Relaxed surfaces of Cd5S4Se (Cmc21)

Miller indices refer to the conventional cell with roughly a = 4.2 Å, b = 35.9 Å, c = 6.8 Å. A slab's termination, or an adsorbate's site, needn't be the most stable one. Unless it was free, the lattice is the bulk crystal's, which may come from another functional.

A (010) slab (10 Cd, 8 S and 2 Se atoms), relaxed in r2SCAN+rVV10 with the first 8 atoms held:
20
Lattice="4.1446 0 0 0 6.7529 0 0 0 29.9423" pbc="T T F"
S 0 0.829 11.941
Cd 0 3.349 11.869
Cd 0 0.098 14.349
Se 0 4.231 14.333
S 2.072 0.843 15.567
Cd 2.072 3.356 15.642
Cd 2.072 6.725 17.926
S 2.072 4.205 18.005
S 0 4.01 6.935
Cd 0 6.29 7.713
Cd 2.072 3.345 8.181
S 2.072 0.765 8.375
S 2.072 4.16 10.645
Cd 2.072 6.691 10.8
Cd 0 3.307 19.134
S 0 0.774 19.174
S 0 4.155 21.534
Cd 0 6.744 21.633
Cd 2.072 2.962 22.247
Se 2.072 0.6 23.106

A (150) slab (30 Cd, 24 S and 6 Se atoms), relaxed in r2SCAN+rVV10:
60
Lattice="6.7529 0 0 0 20.7297 0 0 0 22.8462" pbc="T T F"
Se 0.773 4.185 6.727
S 0.786 16.597 6.934
S 0.798 20.671 6.908
S 0.784 8.298 6.985
S 0.796 12.409 6.965
Cd 3.027 0.024 7.822
Cd 3.058 4.133 7.792
Cd 3.037 8.24 7.836
Cd 3.056 12.346 7.807
Cd 3.047 16.68 7.763
Cd 0.072 2.046 8.048
Cd 0.081 6.228 8.215
Cd 0.088 10.363 8.22
Cd 0.238 14.512 8.201
Cd 0.081 18.642 8.2
S 4.287 2.071 8.48
S 4.272 6.19 8.54
S 4.28 10.299 8.52
Se 4.32 14.521 8.453
S 4.277 18.704 8.528
Se 0.934 2.076 10.614
S 0.915 6.243 10.678
S 0.924 10.353 10.683
S 0.941 14.52 10.699
S 0.923 18.612 10.663
Cd 3.567 2.066 10.955
Cd 3.449 6.199 10.976
Cd 3.458 10.305 10.955
Cd 3.471 14.569 10.973
Cd 3.453 18.659 10.967
Cd 0.082 4.197 11.891
Cd 0.073 8.302 11.87
Cd 0.191 12.435 11.891
Cd 0.076 16.572 11.88
Cd 0.095 20.662 11.873
S 4.317 20.711 12.147
S 4.301 4.148 12.163
S 4.292 8.258 12.168
Se 4.311 12.425 12.232
S 4.299 16.619 12.183
S 0.903 4.202 14.326
S 0.896 8.311 14.306
S 0.9 16.526 14.319
S 0.911 12.43 14.366
Se 0.944 20.71 14.393
Cd 3.465 4.138 14.627
Cd 3.457 8.273 14.631
Cd 3.458 16.589 14.646
Cd 3.614 20.719 14.646
Cd 3.449 12.456 14.798
Cd 6.432 2.155 15.039
Cd 6.414 6.261 15.01
Cd 6.403 14.477 15.024
Cd 6.435 10.369 15.055
Cd 6.423 18.551 15.083
S 4.173 2.092 15.881
S 4.16 6.203 15.861
S 4.174 14.56 15.938
S 4.163 18.633 15.912
Se 4.149 10.316 16.119

A (010) slab (10 Cd, 8 S and 2 Se atoms), relaxed in r2SCAN+rVV10:
20
Lattice="4.1446 0 0 0 6.7529 0 0 0 30.034" pbc="T T F"
S 0 4.122 6.835
Cd 0 6.361 7.734
Cd 2.072 3.408 8.052
S 2.072 0.854 8.385
Se 2.072 4.265 10.62
Cd 2.072 0.143 10.849
Cd 0 3.455 12
S 0 0.912 12.062
Cd 0 0.04 14.441
S 0 4.258 14.402
S 2.072 0.882 15.632
Cd 2.072 3.416 15.593
Cd 2.072 0.078 18.034
S 2.072 4.289 17.972
Cd 0 3.52 19.185
Se 0 0.889 19.414
S 0 4.231 21.649
Cd 0 0.032 21.982
Cd 2.072 2.985 22.3
S 2.072 0.746 23.199

A (100) slab (50 Cd, 40 S and 10 Se atoms), relaxed in r2SCAN+rVV10:
100
Lattice="6.7529 0 0 0 35.9088 0 0 0 22.6691" pbc="T T F"
Se 4.189 4.991 6.805
Se 0.813 30.918 6.805
S 0.84 2.234 7.026
S 0.833 9.32 6.995
S 4.192 12.091 6.979
S 0.817 16.64 7.027
S 4.194 19.269 7.027
S 0.815 23.818 6.979
S 4.209 26.589 6.995
S 4.216 33.675 7.026
Cd 6.487 11.447 7.495
Cd 3.111 24.462 7.495
Cd 3.165 2.774 7.591
Cd 6.555 4.389 7.564
Cd 3.111 9.978 7.586
Cd 3.137 17.137 7.612
Cd 6.513 18.772 7.612
Cd 6.487 25.931 7.586
Cd 3.178 31.519 7.564
Cd 6.541 33.135 7.591
Cd 3.463 6.047 9.092
Cd 0.087 29.862 9.092
Cd 0.093 1.178 9.173
S 4.284 1.233 9.223
S 0.908 5.916 9.223
Cd 0.084 8.318 9.183
S 4.276 8.453 9.219
Se 0.909 13.084 9.173
Cd 3.577 13.155 9.176
Cd 0.08 15.593 9.189
S 4.273 15.599 9.243
S 0.897 20.31 9.243
Cd 3.456 20.316 9.189
Cd 0.201 22.754 9.176
Se 4.286 22.825 9.173
S 0.899 27.456 9.219
Cd 3.46 27.591 9.183
S 4.284 29.993 9.223
S 0.908 34.676 9.223
Cd 3.47 34.731 9.173
S 0.896 2.295 11.335
Cd 3.446 2.339 11.335
Cd 0.176 4.733 11.335
Se 4.273 4.854 11.335
S 0.889 9.447 11.335
Cd 3.44 9.559 11.335
Cd 0.066 11.853 11.335
S 4.271 11.972 11.335
S 0.884 16.739 11.335
Cd 3.439 16.752 11.335
Cd 0.063 19.157 11.335
S 4.261 19.17 11.335
S 0.895 23.936 11.335
Cd 3.442 24.055 11.335
Cd 0.064 26.35 11.335
S 4.266 26.462 11.335
Se 0.896 31.055 11.335
Cd 3.553 31.176 11.335
Cd 0.069 33.569 11.335
S 4.272 33.614 11.335
S 4.284 1.233 13.446
S 0.908 5.916 13.446
S 4.273 15.599 13.427
S 0.897 20.31 13.427
S 4.284 29.993 13.446
S 0.908 34.676 13.446
Cd 0.093 1.178 13.496
Cd 0.084 8.318 13.487
S 4.276 8.453 13.45
Se 0.909 13.084 13.496
Cd 3.577 13.155 13.493
Cd 0.08 15.593 13.48
Cd 3.456 20.316 13.48
Cd 0.201 22.754 13.493
Se 4.286 22.825 13.496
S 0.899 27.456 13.45
Cd 3.46 27.591 13.487
Cd 3.47 34.731 13.496
Cd 3.463 6.047 13.577
Cd 0.087 29.862 13.577
Cd 3.165 2.774 15.078
Cd 6.555 4.389 15.105
Cd 3.111 9.978 15.083
Cd 3.137 17.137 15.057
Cd 6.513 18.772 15.057
Cd 6.487 25.931 15.083
Cd 3.178 31.519 15.105
Cd 6.541 33.135 15.078
Cd 6.487 11.447 15.174
Cd 3.111 24.462 15.174
S 0.84 2.234 15.644
S 0.817 16.64 15.642
S 4.194 19.269 15.642
S 4.216 33.675 15.644
S 0.833 9.32 15.674
S 4.192 12.091 15.69
S 0.815 23.818 15.69
S 4.209 26.589 15.674
Se 4.189 4.991 15.864
Se 0.813 30.918 15.864

A (1 15 0) slab (50 Cd, 40 S and 10 Se atoms), relaxed in r2SCAN+rVV10:
100
Lattice="6.7529 0 0 0 35.8969 0 0 0 22.8317" pbc="T T F"
Se 0.817 5.191 6.875
Se 4.18 23.779 6.905
S 4.195 2.312 7.001
S 0.829 33.559 6.977
S 4.205 9.376 7.133
S 4.221 16.456 7.087
S 0.827 19.19 7.101
S 0.826 26.496 7.138
S 4.203 30.92 7.107
S 0.823 12.1 7.153
Cd 6.505 2.952 7.489
Cd 3.153 4.452 7.597
Cd 3.132 18.58 7.626
Cd 3.132 33.063 7.634
Cd 6.5 9.971 7.722
Cd 3.122 11.495 7.714
Cd 6.498 17.08 7.726
Cd 6.562 24.325 7.656
Cd 3.165 26 7.676
Cd 6.526 31.452 7.659
Cd 0.074 34.709 9.071
Cd 3.579 1.205 9.171
Se 0.91 1.314 9.165
Cd 3.46 15.417 9.246
Se 4.292 20.278 9.249
Cd 3.455 22.789 9.222
S 4.276 34.654 9.208
S 4.28 5.925 9.304
Cd 0.091 6.05 9.256
Cd 3.466 8.331 9.301
Cd 0.085 13.148 9.319
Cd 0.205 20.319 9.258
S 0.896 22.771 9.305
Cd 0.089 27.522 9.306
S 0.906 29.93 9.302
Cd 3.467 29.889 9.276
S 0.904 8.459 9.367
S 4.276 13.017 9.354
S 0.906 15.552 9.357
S 4.279 27.479 9.362
S 4.263 2.333 11.362
Cd 0.057 2.453 11.375
Cd 3.437 4.742 11.37
S 0.887 4.865 11.377
S 0.903 19.169 11.436
Cd 0.058 23.931 11.393
S 4.257 23.892 11.389
S 0.881 26.345 11.443
Cd 3.434 26.306 11.439
Cd 0.077 31.102 11.381
S 4.28 31.068 11.396
Cd 3.558 33.512 11.354
Se 0.901 33.613 11.354
S 4.263 9.475 11.455
Cd 0.061 9.598 11.461
Cd 3.433 11.887 11.457
S 0.886 12.007 11.469
Se 4.278 16.624 11.477
Cd 0.181 16.725 11.478
Cd 3.454 19.134 11.451
Cd 3.461 1.192 13.512
S 0.9 1.323 13.478
S 4.28 5.881 13.465
Cd 0.09 6.008 13.531
S 0.903 8.415 13.528
S 4.283 20.307 13.529
Cd 3.465 22.714 13.526
S 0.902 22.757 13.47
S 4.273 27.465 13.527
S 4.282 34.684 13.474
Cd 3.467 8.29 13.576
S 0.9 15.583 13.623
Cd 0.09 20.348 13.556
Cd 0.079 27.448 13.61
Cd 3.582 29.917 13.573
Se 0.915 29.959 13.583
Cd 0.083 34.82 13.586
Se 4.287 13.026 13.667
Cd 0.203 13.135 13.661
Cd 3.451 15.528 13.761
Cd 6.499 2.844 15.118
Cd 3.124 4.369 15.11
Cd 3.122 33.157 15.105
Cd 6.53 9.888 15.235
Cd 6.508 17.174 15.198
Cd 3.149 18.785 15.173
Cd 6.541 24.237 15.156
Cd 3.185 25.912 15.176
Cd 6.509 31.657 15.206
Cd 3.128 11.387 15.343
S 4.199 2.24 15.679
S 0.828 4.964 15.699
S 0.826 19.317 15.724
S 4.202 23.741 15.694
S 4.203 31.047 15.731
S 0.845 33.78 15.745
S 0.819 12.027 15.831
S 4.206 16.678 15.855
Se 0.804 26.458 15.927
Se 4.194 9.148 15.957

A (110) slab (30 Cd, 24 S and 6 Se atoms), relaxed in r2SCAN+rVV10:
60
Lattice="6.7529 0 0 0 18.0736 0 0 0 26.2034" pbc="T T F"
S 0.816 2.754 7.022
Se 4.181 5.462 7.085
Cd 3.13 3.196 7.686
S 0.824 9.819 7.779
Cd 6.536 4.812 7.851
S 4.187 12.54 8.072
Cd 3.104 10.376 8.471
Cd 6.488 11.872 8.557
S 0.803 17.017 8.59
Cd 0.104 1.315 8.954
S 4.278 1.464 9.114
Cd 3.086 17.359 9.316
Cd 3.425 6.331 9.428
S 0.888 6.161 9.654
Cd 0.054 8.55 9.807
S 4.253 8.675 9.93
Se 0.886 13.304 10.42
Cd 3.545 13.355 10.358
Cd 0.053 15.824 10.64
S 4.263 15.751 10.808
S 0.901 2.332 11.212
Cd 3.445 2.365 11.379
Se 4.288 4.846 11.482
Cd 0.182 4.73 11.639
S 0.887 9.44 12.065
Cd 3.428 9.521 12.191
S 4.275 11.916 12.347
Cd 0.063 11.81 12.429
S 0.894 16.653 12.911
Cd 3.437 16.628 13.051
Cd 0.06 0.97 13.152
S 4.27 0.946 13.292
Cd 3.439 5.789 13.774
S 0.898 5.683 13.856
Cd 0.052 8.077 14.012
S 4.263 8.159 14.138
Cd 3.558 12.869 14.564
Se 0.911 12.752 14.722
Cd 0.069 15.233 14.825
S 4.278 15.267 14.992
S 0.886 1.847 15.396
Cd 3.429 1.775 15.564
Cd 0.169 4.244 15.845
Se 4.262 4.295 15.783
S 0.876 8.924 16.273
Cd 3.43 9.048 16.396
S 4.264 11.437 16.55
Cd 0.049 11.267 16.776
Cd 6.463 0.239 16.887
S 0.902 16.135 17.089
Cd 3.481 16.283 17.25
S 4.179 0.582 17.613
Cd 3.112 5.726 17.647
Cd 6.48 7.222 17.732
S 0.811 5.058 18.132
S 4.2 7.779 18.424
Cd 3.159 12.786 18.352
Cd 6.506 14.402 18.518
Se 0.805 12.137 19.119
S 4.193 14.844 19.181

A (130) slab (30 Cd, 24 S and 6 Se atoms), relaxed in r2SCAN+rVV10:
60
Lattice="6.7529 0 0 0 19.0003 0 0 0 26.1184" pbc="T T F"
S 0.783 7.668 6.917
S 0.798 3.529 7.697
Cd 3.066 8.064 7.657
S 4.194 10.225 7.867
Cd 6.477 9.424 8.249
Cd 3.074 3.671 8.499
Cd 0.222 5.803 8.524
S 0.789 18.513 8.497
Se 4.292 5.956 8.665
Se 0.8 14.426 9.034
Cd 0.101 1.77 9.34
Cd 3.05 18.632 9.322
S 4.284 1.786 9.592
Cd 3.104 14.59 10.066
Cd 0.096 16.722 10.107
Cd 3.418 10.499 10.239
S 0.868 10.371 10.278
S 4.286 16.767 10.422
Cd 0.05 12.727 10.845
S 0.908 6.373 10.96
Cd 3.446 6.441 11.139
S 4.275 12.701 11.172
S 0.915 2.245 11.754
Cd 0.069 8.584 11.901
S 4.277 8.711 11.864
Cd 3.453 2.224 11.983
Cd 0.188 4.547 12.528
S 0.916 17.181 12.532
Se 4.299 4.57 12.775
Cd 3.454 17.204 12.819
Cd 0.078 0.441 13.299
Se 0.923 13.074 13.343
S 4.292 0.463 13.587
Cd 3.564 13.097 13.59
Cd 0.076 15.421 14.136
Cd 3.446 9.06 14.217
S 0.901 8.934 14.254
S 4.292 15.4 14.364
S 0.899 4.943 14.946
Cd 0.069 11.203 14.979
S 4.285 11.271 15.159
Cd 3.427 4.918 15.274
S 0.909 0.877 15.697
S 4.244 7.273 15.841
Cd 0.041 7.146 15.879
Cd 3.473 0.922 16.012
Cd 6.48 3.054 16.052
S 0.908 15.858 16.526
Cd 3.477 15.874 16.779
Cd 6.426 18.012 16.796
Se 4.176 3.218 17.084
Se 0.916 11.689 17.453
Cd 3.599 11.842 17.594
Cd 6.45 13.974 17.619
S 4.165 18.131 17.621
Cd 3.101 8.22 17.87
S 0.818 7.419 18.251
S 4.174 14.115 18.421
Cd 6.442 9.58 18.461
S 4.16 9.976 19.201

A (170) slab (40 Cd, 32 S and 8 Se atoms), relaxed in r2SCAN+rVV10:
80
Lattice="6.7529 0 0 0 23.0821 0 0 0 27.6037" pbc="T T F"
S 0.784 20.072 7.057
S 0.76 1.16 7.584
Cd 3.078 19.726 7.795
S 4.188 17.557 8.031
S 0.779 5.186 8.173
Cd 3.048 1.074 8.348
Cd 6.474 18.345 8.42
Se 0.76 9.437 8.649
Cd 0.218 22.017 8.562
Se 4.284 21.899 8.672
Cd 3.024 5.127 9.052
Cd 0.079 2.987 9.163
S 4.26 2.979 9.4
Cd 0.07 7.107 9.607
S 0.794 13.448 9.561
Cd 3.057 9.209 9.667
S 4.277 7.059 10.007
Cd 3.061 13.261 10.379
Cd 3.416 17.325 10.405
Cd 0.084 11.203 10.463
S 0.87 17.452 10.47
S 4.269 11.112 10.751
S 0.907 21.588 11.023
Cd 0.05 15.147 11.217
Cd 3.448 21.596 11.176
S 4.262 15.164 11.435
S 0.896 2.563 11.589
Cd 3.428 2.55 11.79
Se 4.289 19.261 12.019
Cd 0.185 19.36 11.992
Se 0.913 6.74 12.147
Cd 3.543 6.701 12.45
Cd 0.079 0.358 12.533
S 4.29 0.357 12.688
S 0.892 10.841 12.904
Cd 0.098 4.427 13.094
S 4.31 4.429 13.225
Cd 3.43 10.782 13.16
S 0.908 14.887 13.624
Cd 0.071 8.601 13.779
Cd 3.448 14.841 13.825
S 4.285 8.555 13.98
Cd 0.054 12.659 14.444
S 0.934 19.013 14.379
Cd 3.475 19.015 14.509
S 4.269 12.601 14.7
S 0.913 0.003 14.916
Cd 3.455 0.002 15.071
Cd 0.167 16.741 15.154
Se 4.29 16.702 15.457
Cd 3.562 4.082 15.612
Se 0.913 4.181 15.585
Cd 0.052 20.892 15.814
S 4.272 20.879 16.015
S 0.885 8.278 16.169
Cd 0.071 1.846 16.428
Cd 3.427 8.295 16.387
S 4.283 1.853 16.58
S 0.892 12.33 16.853
S 4.247 5.99 17.134
Cd 3.46 12.239 17.141
Cd 0.04 6.117 17.198
Cd 6.438 10.181 17.225
S 0.9 16.383 17.597
Cd 6.433 14.233 17.937
S 4.171 9.994 18.042
Cd 3.446 16.335 17.997
S 0.883 20.463 18.204
Cd 3.456 20.455 18.441
Cd 6.4 18.315 18.551
Se 0.907 1.542 18.932
Cd 3.594 1.425 19.042
Se 4.137 14.005 18.954
Cd 3.097 5.097 19.184
Cd 6.424 22.368 19.256
S 4.155 18.256 19.431
S 0.812 5.885 19.573
Cd 6.454 3.716 19.809
S 4.137 22.282 20.02
S 4.16 3.369 20.547

A (110) slab (30 Cd, 24 S and 6 Se atoms), relaxed in r2SCAN+rVV10:
60
Lattice="6.7529 0 0 0 18.0736 0 0 0 27.8287" pbc="T T F"
Se 0.763 13.207 6.745
S 4.171 15.832 7.337
Cd 3.102 13.656 7.66
Cd 6.489 15.261 7.879
S 0.806 9.308 8.546
Cd 0.063 11.674 8.756
S 4.269 11.917 9.072
Cd 3.048 9.768 9.317
Cd 3.467 16.834 9.524
S 0.889 16.65 9.643
S 4.173 1.147 9.734
S 0.813 5.589 10.212
Cd 6.46 0.651 10.357
Cd 0.099 7.978 10.552
S 4.287 8.162 10.784
Cd 3.094 5.98 10.921
Se 0.913 12.784 11.087
Cd 3.556 12.912 11.335
S 4.288 15.322 11.486
Cd 0.083 15.219 11.624
Cd 3.422 1.8 12.012
S 0.884 1.887 12.164
Cd 0.176 4.355 12.272
Se 4.286 4.286 12.46
S 0.915 8.931 12.831
Cd 3.455 9.077 13.04
Cd 0.085 11.312 13.089
S 4.3 11.449 13.256
Cd 3.456 16.165 13.708
S 0.909 16.173 13.806
S 4.285 0.475 14.023
Cd 0.08 0.483 14.12
S 0.923 5.199 14.573
Cd 3.462 5.336 14.739
Cd 0.078 7.571 14.788
S 4.291 7.717 14.998
Se 0.91 12.362 15.368
Cd 3.552 12.293 15.557
S 4.261 14.761 15.665
Cd 0.046 14.848 15.817
Cd 3.459 1.429 16.205
S 0.911 1.326 16.342
Cd 0.18 3.736 16.493
Se 4.29 3.864 16.742
Cd 6.471 10.668 16.908
S 0.911 8.486 17.045
Cd 3.476 8.67 17.276
Cd 3.083 15.997 17.472
S 4.189 11.059 17.617
S 0.797 15.501 18.095
S 4.265 -0.002 18.186
Cd 0.091 17.887 18.305
Cd 6.424 6.88 18.512
S 0.892 4.731 18.756
Cd 3.44 4.974 19.072
S 4.183 7.34 19.282
Cd 3.113 1.387 19.95
Cd 6.478 2.992 20.169
S 0.795 0.816 20.492
Se 4.139 3.441 21.084

A (100) slab (50 Cd, 40 S and 10 Se atoms), relaxed in r2SCAN+rVV10 with the first 60 atoms held:
100
Lattice="6.7529 0 0 0 35.9088 0 0 0 26.8137" pbc="T T F"
Cd 3.349 2.304 11.335
S 0.829 2.375 11.335
Cd 0.098 4.784 11.335
Se 4.231 4.768 11.335
S 0.829 9.515 11.335
Cd 3.349 9.594 11.335
Cd 6.732 11.877 11.335
S 4.219 11.953 11.335
Cd 3.348 16.731 11.335
S 0.825 16.804 11.335
S 4.202 19.105 11.335
Cd 6.724 19.177 11.335
S 0.843 23.956 11.335
Cd 3.356 24.031 11.335
Cd 6.725 26.315 11.335
S 4.205 26.394 11.335
Se 0.855 31.141 11.335
Cd 3.475 31.125 11.335
S 4.205 33.533 11.335
Cd 6.725 33.605 11.335
S 4.202 1.15 13.407
Cd 6.724 1.223 13.407
S 0.843 6.001 13.407
Cd 3.356 6.077 13.407
S 4.205 8.44 13.407
Cd 6.725 8.361 13.407
Se 0.855 13.187 13.407
Cd 3.475 13.171 13.407
S 4.205 15.579 13.407
Cd 6.725 15.651 13.407
S 0.829 20.33 13.407
Cd 3.349 20.258 13.407
Cd 0.098 22.738 13.407
Se 4.231 22.722 13.407
S 0.829 27.469 13.407
Cd 3.349 27.548 13.407
Cd 6.732 29.832 13.407
S 4.219 29.907 13.407
Cd 3.348 34.686 13.407
S 0.825 34.759 13.407
Cd 3.349 2.304 15.479
S 0.829 2.375 15.479
Cd 0.098 4.784 15.479
Se 4.231 4.768 15.479
S 0.829 9.515 15.479
Cd 3.349 9.594 15.479
Cd 6.732 11.877 15.479
S 4.219 11.953 15.479
Cd 3.348 16.731 15.479
S 0.825 16.804 15.479
S 4.202 19.105 15.479
Cd 6.724 19.177 15.479
S 0.843 23.956 15.479
Cd 3.356 24.031 15.479
Cd 6.725 26.315 15.479
S 4.205 26.394 15.479
Se 0.855 31.141 15.479
Cd 3.475 31.125 15.479
S 4.205 33.533 15.479
Cd 6.725 33.605 15.479
Se 0.705 30.921 6.88
S 4.106 33.671 7.114
Cd 3.053 31.536 7.646
Cd 6.421 33.115 7.665
Se 0.715 12.94 9.029
S 4.06 1.345 9.129
S 0.752 5.846 9.14
S 4.122 8.568 9.148
S 0.686 27.349 9.136
S 4.128 15.66 9.187
Cd 0.053 29.759 9.155
S 4.219 29.931 9.217
S 0.825 34.736 9.219
Cd 3.417 34.844 9.232
Cd 6.379 0.963 9.674
Cd 3.068 6.423 9.66
Cd 6.418 7.965 9.711
Cd 3.116 13.496 9.693
Cd 2.972 27.839 9.696
Cd 6.459 15.177 9.759
Cd 6.349 8.07 17.118
Cd 3.083 20.732 17.055
Cd 6.492 22.413 17.121
Cd 3.041 27.944 17.103
Cd 3.002 34.946 17.14
Cd 6.445 29.486 17.154
Cd 0.041 1.064 17.581
S 4.201 1.172 17.595
S 0.842 5.978 17.597
S 0.751 20.248 17.627
Cd 3.429 6.15 17.658
S 4.062 8.56 17.677
S 0.746 27.34 17.666
S 4.129 30.063 17.673
S 0.684 34.564 17.685
Se 4.092 22.969 17.785
Cd 3.045 2.793 19.149
Cd 6.429 4.373 19.168
S 0.729 2.237 19.699
Se 4.082 4.987 19.934

A (010) slab (20 Cd, 16 S and 4 Se atoms), relaxed in r2SCAN+rVV10 with the first 24 atoms held:
40
Lattice="4.1446 0 0 0 6.7529 0 0 0 47.8967" pbc="T T F"
Cd 0 0.098 14.349
Se 0 4.231 14.333
S 2.072 0.843 15.567
Cd 2.072 3.356 15.642
Cd 2.072 6.725 17.926
S 2.072 4.205 18.005
S 0 0.829 19.08
Cd 0 3.349 19.159
Cd 0 6.732 21.443
S 0 4.219 21.518
Cd 2.072 3.475 22.736
Se 2.072 0.855 22.752
S 2.072 4.205 25.144
Cd 2.072 6.725 25.216
Cd 0 3.348 26.297
S 0 0.825 26.37
S 0 4.202 28.67
Cd 0 6.724 28.743
Cd 2.072 3.349 29.823
S 2.072 0.829 29.895
Cd 2.072 0.098 32.303
Se 2.072 4.231 32.287
S 0 0.843 33.521
Cd 0 3.356 33.597
S 0 4.05 6.903
Cd 0 6.326 7.695
Cd 2.072 3.379 8.146
S 2.072 0.802 8.358
S 2.072 4.197 10.609
Cd 2.072 6.73 10.787
Cd 0 3.395 11.823
S 0 0.851 11.933
Cd 0 0.036 35.936
S 0 4.241 35.953
Cd 2.072 3.371 37.096
S 2.072 0.833 37.169
S 2.072 4.217 39.499
Cd 2.072 0.049 39.628
Cd 0 3.023 40.214
Se 0 0.668 41.095

A (150) slab (50 Cd, 40 S and 10 Se atoms), relaxed in r2SCAN+rVV10 with the first 40 atoms held:
100
Lattice="6.7529 0 0 0 20.7297 0 0 0 30.0255" pbc="T T F"
S 4.205 4.157 12.031
S 4.202 8.247 11.998
Cd 6.724 8.31 12.034
Cd 0.098 12.43 12.019
Se 4.231 12.416 12.011
Cd 6.725 16.564 12.012
Cd 6.732 20.645 11.975
S 4.219 20.711 12.013
Cd 6.725 4.22 12.066
S 4.205 16.632 12.052
Se 0.855 0.014 14.425
Cd 3.475 0 14.417
Cd 3.348 4.12 14.401
S 0.825 4.183 14.438
Cd 3.349 8.21 14.369
S 0.829 8.272 14.405
S 0.843 12.449 14.423
S 0.829 16.527 14.384
Cd 3.349 16.596 14.423
Cd 3.356 12.514 14.461
S 4.205 2.086 15.62
S 4.202 6.175 15.588
Cd 6.724 6.238 15.624
Se 4.231 10.344 15.601
Cd 0.098 10.358 15.609
Cd 6.725 14.492 15.602
S 4.205 14.56 15.642
S 4.219 18.639 15.603
Cd 6.732 18.574 15.565
Cd 6.725 2.148 15.656
Cd 3.348 2.048 17.991
S 0.825 2.111 18.028
Cd 3.349 6.138 17.959
S 0.829 6.201 17.995
S 0.843 10.377 18.013
S 0.829 14.456 17.974
Cd 3.349 14.524 18.013
Se 0.855 18.672 18.014
Cd 3.475 18.658 18.006
Cd 3.356 10.442 18.05
Se 0.598 4.19 6.768
S 0.616 8.292 7.026
S 0.628 12.409 7.017
S 0.613 16.595 6.97
S 0.633 20.681 6.953
Cd 2.931 4.128 7.707
Cd 2.909 8.235 7.746
Cd 2.928 12.349 7.73
Cd 2.909 16.692 7.678
Cd 2.9 0.03 7.755
Cd 6.719 2.057 8.137
Cd 6.723 6.226 8.301
Cd 6.73 10.356 8.295
Cd 0.117 14.512 8.277
Se 4.185 14.534 8.333
Cd 6.718 18.645 8.261
S 4.154 2.074 8.407
S 4.14 6.186 8.441
S 4.149 10.295 8.407
S 4.143 18.707 8.443
Se 0.78 2.095 10.705
S 0.78 18.601 10.723
S 0.769 6.246 10.764
Cd 3.298 6.19 10.849
S 0.783 10.342 10.757
Cd 3.308 10.281 10.817
S 0.807 14.519 10.764
Cd 3.339 14.589 10.841
Cd 3.413 2.072 10.856
Cd 3.306 18.663 10.858
Cd 6.684 0.077 19.208
Cd 6.675 4.168 19.177
Cd 0.036 8.286 19.17
Cd 6.683 12.424 19.167
Cd 6.716 16.498 19.184
S 4.159 0.016 19.268
S 4.145 4.112 19.262
Se 4.157 8.263 19.321
S 4.157 12.487 19.303
S 4.184 16.568 19.261
S 0.773 0.063 21.618
S 0.764 4.172 21.585
S 0.777 8.284 21.619
S 0.767 12.381 21.583
Cd 3.353 0.002 21.73
Cd 3.347 4.132 21.724
Se 0.809 16.553 21.692
Cd 3.493 16.575 21.749
Cd 3.342 12.442 21.765
Cd 3.343 8.301 21.889
Cd 6.286 2.123 22.279
Cd 6.307 6.23 22.319
Cd 6.276 10.328 22.27
Cd 6.285 14.396 22.348
Cd 6.304 18.738 22.296
S 3.992 2.066 22.999
S 4.005 18.679 23.009
S 4.009 10.406 23.072
S 3.989 14.493 23.055
Se 3.974 6.168 23.258

A (010) slab (20 Cd, 16 S and 4 Se atoms), relaxed in r2SCAN+rVV10 with the first 24 atoms held:
40
Lattice="4.1446 0 0 0 6.7529 0 0 0 47.9884" pbc="T T F"
Cd 0 6.725 14.401
S 0 4.205 14.479
S 2.072 0.829 15.555
Cd 2.072 3.349 15.633
Cd 2.072 6.732 17.917
S 2.072 4.219 17.993
Se 0 0.855 19.227
Cd 0 3.475 19.211
S 0 4.205 21.619
Cd 0 6.725 21.69
S 2.072 0.825 22.844
Cd 2.072 3.348 22.771
S 2.072 4.202 25.144
Cd 2.072 6.724 25.217
Cd 0 3.349 26.298
S 0 0.829 26.37
Cd 0 0.098 28.778
Se 0 4.231 28.762
S 2.072 0.843 29.996
Cd 2.072 3.356 30.071
S 2.072 4.205 32.434
Cd 2.072 6.725 32.355
S 0 0.829 33.509
Cd 0 3.349 33.588
S 0 4.047 6.878
Cd 0 6.301 7.734
Cd 2.072 3.349 8.103
S 2.072 0.79 8.38
Se 2.072 4.206 10.673
Cd 2.072 0.087 10.841
S 0 0.867 12.04
Cd 0 3.412 12.069
Cd 0 0.036 35.919
S 0 4.244 35.948
Cd 2.072 3.464 37.147
Se 2.072 0.83 37.316
S 2.072 4.167 39.608
Cd 2.072 6.725 39.885
Cd 0 2.925 40.254
S 0 0.67 41.11
